Relaxed point defects in NaMg4P3 (R-3m)

Each is one defect in a periodic cell, named by the atoms that it adds and removes. Nearby atoms may have rearranged, and its site needn't be the most stable one. Unless it was free, the lattice is the bulk crystal's, which may come from another functional.

One Mg vacancy (Mg31Na8P24, net moment 1.1 μB), relaxed in r2SCAN:
63
Lattice="-10.6454 3.6877 0 -2.1291 -11.063 0 14.9035 -6.1461 10.8997" pbc="T T T"
Na -2.158 -11.035 0.033
Na -8.553 -7.352 0.003
Na -10.657 -3.692 0.027
Na -2.117 -3.676 0.007
P -6.407 -6.173 1.896
P -2.116 -6.116 1.893
P -8.54 -2.471 1.897
P -4.271 -2.474 1.87
P -6.35 1.224 1.878
P -4.224 -9.846 1.984
P -0.023 -9.844 1.995
P 0.008 -2.418 1.986
Mg -4.271 -4.933 2.336
Mg -6.398 -1.247 2.301
Mg -6.344 -8.633 2.445
Mg -2.122 -8.569 2.433
Mg -8.541 -4.938 2.442
Mg 0.008 -4.874 2.437
Mg -2.153 -1.249 2.427
Mg 2.168 -1.243 2.417
Mg 4.261 -9.84 4.386
Mg -2.137 -6.122 4.39
Mg 2.135 -6.14 4.382
Mg -4.291 -2.472 4.373
Mg 4.272 -2.485 4.384
Mg -4.11 -9.913 4.521
Mg -0.135 -9.913 4.525
Mg 0.007 -2.287 4.518
P 4.291 -12.307 5.426
P 2.132 -8.605 5.438
P 6.353 -8.606 5.429
P 0.005 -4.881 5.426
P 4.241 -4.941 5.442
P -2.122 -8.483 5.472
P -2.237 -1.29 5.459
P 2.241 -1.284 5.471
Mg 2.169 -11.08 6.481
Mg 6.383 -11.039 6.484
Mg 4.254 -7.378 6.514
Mg 0.005 -7.33 6.479
Mg -2.16 -3.699 6.484
Mg 2.14 -3.701 6.485
Mg 6.365 -3.705 6.484
Mg -0.009 -12.277 8.349
Mg 8.516 -12.31 8.348
Mg 8.531 -4.903 8.363
Mg 4.256 -12.291 8.523
Mg 2.122 -8.602 8.52
Mg 10.639 -8.599 8.532
Mg 4.252 -4.901 8.542
Mg 6.38 -8.605 8.566
P 8.521 -14.752 8.981
P 2.122 -11.067 8.975
P 6.397 -11.077 8.977
P 10.633 -11.07 8.972
P 4.252 -7.367 9.004
P 8.512 -7.362 8.977
P 2.124 -3.669 8.98
P 6.399 -3.691 8.977
Na 10.69 -13.527 10.884
Na 8.497 -9.903 10.869
Na 10.675 -6.177 10.884
Na 6.398 -6.104 10.883

One interstitial H atom (HMg28Na7P21, charge +1), loosely relaxed in r2SCAN:
57
Lattice="8.5163 7.3753 0 -2.1291 11.063 0 0 4.9169 10.8997" pbc="T T T"
Na 2.116 3.709 0.012
Na 4.243 7.379 0.018
Na 0.133 7.452 0.035
Na 6.371 10.925 0.046
Na 2.133 11.069 0.017
Na 4.155 14.805 0.034
Na 6.387 18.436 0.008
P -0.021 4.902 1.893
P 4.24 4.917 1.914
P 2.104 8.599 1.917
P 6.365 8.592 1.915
P -0.015 12.287 1.903
P 4.247 12.284 1.869
P 6.371 15.955 1.882
Mg -0.013 2.44 2.295
Mg -0.023 9.833 2.307
Mg 4.233 9.828 2.337
Mg 2.119 13.518 2.319
Mg 4.252 17.201 2.296
Mg 2.113 6.138 2.355
Mg 6.374 13.502 2.363
Mg -0.002 4.9 4.378
Mg 2.115 8.608 4.388
Mg 6.365 8.616 4.387
Mg 0.018 12.314 4.377
Mg 4.247 12.294 4.351
Mg 2.137 15.987 4.387
Mg 6.384 15.956 4.365
P 6.388 13.507 5.436
P 2.127 6.143 5.45
P -0.006 9.832 5.498
P 4.243 9.843 5.45
P 2.142 13.532 5.453
P 4.274 17.218 5.521
P 6.389 20.882 5.528
Mg 6.408 18.422 6.373
Mg -0.005 7.33 6.53
Mg 4.224 7.399 6.538
Mg 2.154 11.096 6.526
Mg 6.348 11.07 6.535
Mg 4.282 14.717 6.532
Mg 0.039 14.772 6.54
Mg 0.061 9.812 8.461
Mg 4.181 17.177 8.509
Mg 6.399 21.015 8.507
Mg 2.133 6.167 8.608
Mg 4.246 9.857 8.579
Mg 2.152 13.544 8.569
Mg 6.399 13.521 8.586
P 6.362 18.483 8.912
P -0.002 7.394 9.015
P 2.122 11.09 9.009
P 6.383 11.074 9.02
P 0.03 14.77 9.024
P 4.285 14.756 9.015
P 2.132 18.468 9.02
H 6.614 18.325 10.32

One interstitial H atom (HMg64Na16P48, charge -1), relaxed in r2SCAN:
129
Lattice="8.5163 -4.9169 -10.8997 0 9.8338 -10.8997 8.5163 4.9169 10.8997" pbc="T T T"
Mg 11.079 5.897 -17.539
Mg 8.592 2.503 -17.412
Mg 6.362 6.159 -17.393
P 6.395 3.694 -16.332
P 4.26 7.385 -16.283
P 10.587 3.657 -16.162
P 12.777 7.442 -16.151
Mg 8.54 5.003 -15.273
Mg 8.519 0.013 -13.302
Mg 6.402 3.683 -13.3
Mg 10.643 3.683 -13.295
Mg 12.778 7.38 -13.3
Mg 4.261 7.36 -13.236
Mg 8.515 7.38 -13.074
P 8.502 -2.448 -12.818
P 6.394 1.231 -12.807
P 10.641 1.218 -12.777
P 4.261 4.892 -12.817
P 8.511 4.915 -12.778
P 12.779 4.913 -12.766
P 10.647 8.613 -12.777
P 14.91 8.612 -12.779
P 2.142 8.608 -12.746
P 6.38 8.61 -12.744
Na 6.442 -1.251 -10.894
Na 10.477 -1.196 -10.917
Na 4.262 2.524 -10.892
Na 8.534 2.462 -10.922
Na 12.775 2.524 -10.886
Na 6.348 5.984 -10.925
Na 10.708 6.106 -10.898
Na 14.845 6.104 -10.902
Na 12.776 9.805 -10.916
P 4.257 7.355 -9.083
P 8.511 -0.014 -8.965
P 6.374 3.691 -8.97
P 10.647 3.689 -8.978
P 8.542 7.362 -9.005
P 12.776 7.375 -8.979
Mg 2.109 8.592 -8.962
Mg 6.406 8.591 -8.966
Mg 6.389 1.23 -8.584
Mg 8.513 4.909 -8.554
Mg 14.9 8.612 -8.556
Mg 10.636 1.228 -8.55
Mg 12.776 4.917 -8.497
Mg 10.652 8.611 -8.549
Mg 8.545 -2.476 -8.393
Mg 4.259 4.95 -8.404
H 4.26 9.824 -6.759
Mg 4.262 7.858 -6.641
Mg 5.958 10.814 -6.641
Mg 12.774 -0.091 -6.51
Mg 4.257 0 -6.489
Mg 8.494 0.012 -6.491
Mg 2.131 3.661 -6.493
Mg 6.389 3.663 -6.495
Mg 10.625 3.674 -6.506
Mg 14.929 3.678 -6.509
Mg 8.443 7.419 -6.513
Mg 12.778 7.403 -6.507
Mg 10.675 11.077 -6.492
P 8.495 -2.446 -5.503
P 4.261 4.9 -5.506
P 12.778 4.917 -5.474
P 2.142 1.226 -5.382
P 6.38 1.225 -5.389
P 10.646 1.219 -5.432
P 0.011 4.919 -5.433
P 8.512 4.918 -5.435
P 10.644 8.61 -5.437
P 6.453 8.574 -5.262
Mg 10.584 -1.296 -4.372
Mg 8.519 2.459 -4.387
Mg 12.781 2.463 -4.392
Mg 2.216 6.123 -4.373
Mg 6.309 6.123 -4.373
Mg 10.653 6.146 -4.391
Mg 14.904 6.145 -4.39
Mg 12.776 9.831 -4.384
Mg 8.501 9.92 -4.374
Mg 6.433 -1.255 -4.337
Mg 4.263 2.513 -4.337
Mg 4.261 9.83 -4.349
Mg 10.661 1.222 -2.405
Mg 14.897 1.223 -2.397
Mg 8.52 4.928 -2.404
Mg 6.397 8.6 -2.399
Mg 10.638 8.597 -2.395
Mg 2.12 1.236 -2.339
Mg 6.404 1.237 -2.333
Mg 12.779 4.917 -2.301
Mg 4.262 4.912 -2.169
Mg 8.524 12.295 -2.175
P 8.54 2.468 -1.92
P 12.779 2.454 -1.909
P 6.399 6.136 -1.878
P 10.645 6.145 -1.908
P 8.53 9.831 -1.879
P 4.262 2.447 -1.844
Na 4.257 0.004 -0.129
Na 8.64 0.123 -0.012
Na 16.915 0.123 -0.019
Na 6.565 3.719 -0.016
Na 10.592 3.66 0.005
Na 8.496 7.375 -0.026
Na 10.685 10.903 -0.027
P 2.113 1.241 1.824
P 6.407 1.24 1.823
P 10.637 1.241 1.933
P 14.914 1.241 1.932
Mg 4.26 2.483 1.928
P 4.259 4.948 1.899
P 8.523 4.902 1.933
P 12.775 4.918 1.921
P 6.386 8.605 1.918
P 10.66 8.609 1.932
P 8.492 12.278 1.895
Mg 12.775 2.457 2.301
Mg 10.645 6.147 2.303
Mg 8.521 9.825 2.341
Mg 6.399 6.144 2.354
Mg 8.49 2.441 2.513
Mg 8.547 4.933 4.407
P 8.542 2.471 5.394
P 6.394 6.137 5.46
Mg 6.455 3.627 6.525
Mg 8.517 7.377 6.514
Mg 10.605 3.661 6.561

One interstitial H atom (HMg12Na3P9), relaxed in r2SCAN with the lattice free:
25
Lattice="-0.118 7.4829 0.0086 -6.2266 -11.1222 -0.0192 -12.2846 -32.2086 10.6684" pbc="T T T"
Na -4.212 0.111 0.046
Na -6.329 -3.786 0.091
Na -2.211 -3.609 0.106
P -8.426 -9.844 1.876
P -6.361 -6.154 1.892
P -4.285 -2.439 1.909
Mg -6.286 -8.633 2.336
Mg -8.368 -12.329 2.375
Mg -4.219 -4.929 2.382
Mg -8.338 -17.321 4.35
Mg -10.413 -21.046 4.364
Mg -6.254 -13.67 4.361
P -12.422 -27.257 5.398
P -10.353 -23.538 5.386
P -8.267 -19.83 5.36
Mg -12.499 -22.271 6.242
Mg -10.398 -18.531 6.326
Mg -8.317 -14.843 6.336
Mg -14.542 -30.977 8.15
Mg -12.411 -27.133 8.292
Mg -10.24 -23.586 8.305
P -14.404 -33.388 8.812
P -12.222 -29.655 8.761
P -10.225 -26.025 8.824
H -13.157 -30.195 9.714

One interstitial Cu atom (CuMg32Na8P24), relaxed in r2SCAN with the lattice free:
65
Lattice="-8.5075 -7.3686 -0.0009 -8.5075 7.3686 0.0009 0 -19.6507 -10.9026" pbc="T T T"
Na -10.641 -23.416 -10.897
Na -6.419 -23.375 -10.854
Na -12.764 -19.662 -10.876
Na -8.519 -19.662 -10.876
Na -16.985 -19.594 -10.876
Na -4.297 -19.594 -10.876
Na -6.356 -16.006 -10.853
Na -10.641 -15.988 -10.643
P -8.51 -22.113 -9
P -10.641 -18.44 -8.985
P -6.386 -18.431 -8.998
P -12.769 -14.752 -8.997
P -8.513 -14.752 -8.997
P -4.265 -14.744 -8.999
P -10.641 -11.055 -8.974
P -6.389 -11.063 -8.997
Mg -10.641 -20.904 -8.588
Mg -6.383 -20.887 -8.579
Mg -6.392 -13.518 -8.578
Mg -12.776 -17.213 -8.501
Mg -8.506 -17.213 -8.501
Mg -4.266 -17.193 -8.496
Mg -10.641 -13.51 -8.531
Mg -8.509 -9.825 -8.496
Mg -12.767 -14.747 -6.515
Mg -8.516 -14.747 -6.515
Mg -4.276 -14.726 -6.513
Mg -14.891 -11.073 -6.513
Mg -10.641 -11.054 -6.499
Mg -6.391 -11.073 -6.513
Mg -2.134 -11.102 -6.509
Mg -8.499 -7.358 -6.512
P -8.518 -17.226 -5.477
P -10.641 -13.573 -5.475
P -4.257 -9.858 -5.476
P -12.813 -9.796 -5.509
P -8.469 -9.796 -5.509
P -6.422 -13.497 -5.409
P -10.641 -6.182 -5.404
P -6.352 -6.129 -5.408
Mg -8.637 -12.189 -4.413
Mg -10.641 -8.752 -4.414
Mg -2.134 -8.679 -4.415
Mg -14.937 -8.606 -4.418
Mg -6.345 -8.606 -4.418
Mg -12.771 -4.921 -4.4
Mg -8.511 -4.921 -4.4
Mg -4.138 -4.82 -4.412
Mg -10.641 -6.204 -2.459
Mg -14.961 -6.095 -2.472
Mg -6.322 -6.095 -2.472
Cu -2.134 -3.675 -2.519
Mg -10.641 1.079 -2.399
Mg -8.381 -9.739 -2.317
Mg -12.763 -2.521 -2.344
Mg -8.52 -2.521 -2.344
Mg -4.394 -2.37 -2.316
P -10.641 -8.697 -1.909
P -6.297 -8.538 -1.919
P -12.783 -4.978 -1.919
P -8.5 -4.978 -1.919
P -4.165 -4.852 -1.912
P -10.641 -1.312 -1.911
P -6.478 -1.17 -1.918
P -8.61 2.516 -1.911

One interstitial O atom (Mg32Na8OP24), relaxed in r2SCAN with the lattice free:
65
Lattice="-8.5137 -7.3391 -0.0011 -8.5647 7.398 -0.0172 0.0564 -19.6375 -10.8691" pbc="T T T"
Na -6.335 -23.358 -10.868
Na -6.341 -15.974 -10.877
P -8.474 -14.701 -9.062
P -8.483 -22.089 -8.998
P -10.641 -18.369 -9.012
P -6.358 -18.391 -9.01
P -12.775 -14.682 -9.026
P -4.234 -14.708 -9.013
Mg -10.619 -13.475 -8.957
P -10.658 -11.005 -9.02
P -6.374 -10.994 -9.003
Mg -10.608 -20.835 -8.669
Mg -6.361 -20.853 -8.605
Mg -8.498 -17.161 -8.609
Mg -6.35 -13.456 -8.638
Mg -4.231 -17.157 -8.54
Mg -12.754 -17.117 -8.46
Mg -8.53 -9.804 -8.471
Mg -8.466 -14.693 -6.579
Mg -12.752 -14.481 -6.553
Mg -10.798 -11.134 -6.557
Mg -14.965 -10.991 -6.558
Mg -4.221 -14.66 -6.522
Mg -6.377 -11.051 -6.535
Mg -2.087 -11.07 -6.54
Mg -8.566 -7.301 -6.534
O -11.665 -12.871 -5.873
P -8.479 -17.172 -5.476
P -8.556 -9.811 -5.534
P -4.242 -9.763 -5.53
P -12.823 -9.709 -5.504
P -6.458 -6.119 -5.456
P -6.336 -13.463 -5.428
P -10.665 -6.093 -5.412
P -10.307 -13.657 -5.109
Mg -4.393 -4.788 -4.457
Mg -10.646 -8.601 -4.383
Mg -6.393 -8.603 -4.407
Mg -14.931 -8.533 -4.394
Mg -8.532 -4.856 -4.396
Mg -12.793 -4.815 -4.393
Mg -8.385 -12.136 -4.316
Mg -2.122 -8.751 -4.318
Mg -2.057 -6.171 -2.429
Mg -10.648 -6.102 -2.394
Mg -6.375 -6.115 -2.426
Mg -6.395 1.256 -2.351
Mg -8.518 -2.439 -2.274
Mg -4.267 -2.438 -2.311
Mg -8.51 -9.783 -2.174
Mg -12.804 -2.405 -2.221
P -4.216 -4.918 -2.005
P -10.651 -8.554 -1.882
P -6.367 -8.557 -1.919
P -12.774 -4.868 -1.915
P -8.502 -4.898 -1.92
P -6.393 -1.203 -1.907
P -10.65 -1.228 -1.844
P -8.507 2.49 -1.848
Na -4.326 0.08 -0.051
Na -10.738 3.571 -0.078
Na -8.427 -7.208 -0.047
Na -10.625 -3.705 -0.012
Na -8.533 0.042 -0.039
Na -12.8 0.127 -0.045

One interstitial N atom (Mg32NNa8P24, net moment 1 μB), relaxed in r2SCAN with the lattice free:
65
Lattice="-8.4848 -7.4266 -0.0238 -8.4848 7.4266 0.0238 0 -19.8399 -10.9228" pbc="T T T"
Na -12.786 -19.925 -10.91
Na -8.483 -19.901 -10.892
Na -4.181 -19.925 -10.91
Na -10.555 -15.976 -10.883
Na -6.412 -15.977 -10.883
Na -8.483 -12.486 -10.833
P -8.483 -22.314 -9.057
P -10.62 -18.63 -9.095
P -6.347 -18.63 -9.095
P -12.69 -14.87 -9.018
P -4.277 -14.87 -9.018
P -10.593 -11.167 -9.014
P -6.374 -11.167 -9.014
Mg -12.729 -17.339 -8.824
Mg -4.238 -17.339 -8.824
P -8.483 -14.911 -8.848
Mg -10.621 -21.093 -8.603
Mg -6.346 -21.093 -8.603
Mg -8.483 -17.404 -8.606
Mg -8.483 -9.921 -8.591
Mg -10.593 -13.616 -8.43
Mg -6.374 -13.616 -8.43
Mg -14.698 -11.213 -6.577
Mg -2.269 -11.213 -6.577
Mg -12.71 -14.938 -6.542
Mg -4.257 -14.938 -6.542
Mg -10.669 -11.065 -6.527
Mg -6.298 -11.065 -6.527
Mg -8.483 -7.491 -6.546
Mg -8.483 -14.816 -6.36
P -8.483 -17.741 -5.761
P -10.648 -13.515 -5.513
P -6.319 -13.515 -5.513
P -10.641 -6.259 -5.503
P -6.326 -6.259 -5.503
P -8.483 -9.893 -5.434
P -12.782 -9.887 -5.339
P -4.185 -9.887 -5.339
N -8.483 -1.446 -4.788
Mg -8.483 -5.156 -4.453
Mg -8.483 -12.353 -4.38
Mg -10.616 -8.636 -4.382
Mg -6.35 -8.636 -4.382
Mg -14.949 -8.467 -4.33
Mg -2.018 -8.467 -4.33
Mg -12.725 -4.977 -4.327
Mg -4.241 -4.977 -4.327
Mg -8.483 -2.313 -2.502
Mg -8.483 -9.864 -2.411
Mg -12.708 -2.442 -2.394
Mg -4.258 -2.442 -2.394
Mg -10.593 -6.158 -2.275
Mg -6.374 -6.158 -2.275
Mg -10.621 1.296 -2.113
Mg -6.345 1.296 -2.113
P -8.483 -4.826 -2.017
P -10.597 -8.631 -1.908
P -6.37 -8.631 -1.908
P -12.697 -4.897 -1.843
P -4.269 -4.897 -1.843
P -10.624 -1.182 -1.833
P -6.343 -1.182 -1.833
P -8.483 2.539 -1.847
Na -10.544 -3.618 -0.078
Na -6.423 -3.618 -0.078

One interstitial C atom (CMg32Na8P24, net moment 2 μB), relaxed in r2SCAN with the lattice free:
65
Lattice="-8.4563 -7.3256 0.0026 -8.4563 7.3256 -0.0026 0 -19.531 -11.0924" pbc="T T T"
Na -8.452 -26.805 -11.086
Na -6.394 -23.179 -11.081
Na -4.174 -19.479 -11.088
Na -10.541 -15.944 -11.092
Na -6.232 -15.853 -11.083
Na -10.541 -23.476 -11.013
Na -12.895 -19.329 -11.021
Na -8.187 -19.329 -11.021
P -12.665 -14.634 -9.164
P -8.417 -14.634 -9.164
P -8.409 -21.973 -9.096
Mg -10.541 -20.732 -9.114
P -10.541 -18.26 -9.139
P -6.292 -18.287 -9.118
P -4.217 -14.648 -9.099
P -10.541 -10.983 -9.117
P -6.333 -10.961 -9.121
Mg -6.311 -20.737 -8.71
Mg -10.541 -13.433 -8.708
Mg -6.315 -13.411 -8.713
Mg -12.664 -17.063 -8.622
Mg -8.418 -17.063 -8.622
Mg -4.191 -17.073 -8.615
Mg -8.435 -9.748 -8.618
Mg -12.698 -14.594 -6.675
Mg -8.384 -14.594 -6.675
Mg -2.085 -11.105 -6.686
Mg -4.132 -14.577 -6.625
Mg -14.75 -10.999 -6.64
Mg -10.541 -10.984 -6.639
Mg -6.332 -10.999 -6.64
Mg -8.494 -7.251 -6.628
P -8.412 -17.079 -5.654
P -4.214 -9.753 -5.657
P -10.541 -13.415 -5.615
P -12.647 -9.755 -5.568
P -8.435 -9.755 -5.568
P -6.302 -13.406 -5.517
P -6.324 -6.08 -5.519
P -10.541 -6.089 -5.401
Mg -2.085 -8.557 -4.708
Mg -8.45 -12.193 -4.461
Mg -14.771 -8.553 -4.475
Mg -6.312 -8.553 -4.475
Mg -4.176 -4.867 -4.463
Mg -12.66 -4.798 -4.453
Mg -8.422 -4.798 -4.453
Mg -10.541 -8.586 -4.424
C -10.541 -1.209 -2.646
Mg -14.739 -6.064 -2.456
Mg -10.541 -6.087 -2.498
Mg -6.343 -6.064 -2.456
Mg -10.541 1.055 -2.457
Mg -12.511 -2.321 -2.402
Mg -8.571 -2.321 -2.402
Mg -8.411 -9.783 -2.319
Mg -4.215 -2.457 -2.322
P -6.267 -8.524 -1.986
P -4.167 -4.935 -1.983
P -12.629 -4.794 -1.973
P -8.454 -4.794 -1.973
P -6.359 -1.199 -1.989
P -8.459 2.39 -1.986
P -10.541 -8.536 -1.936
P -10.541 -1.2 -0.929
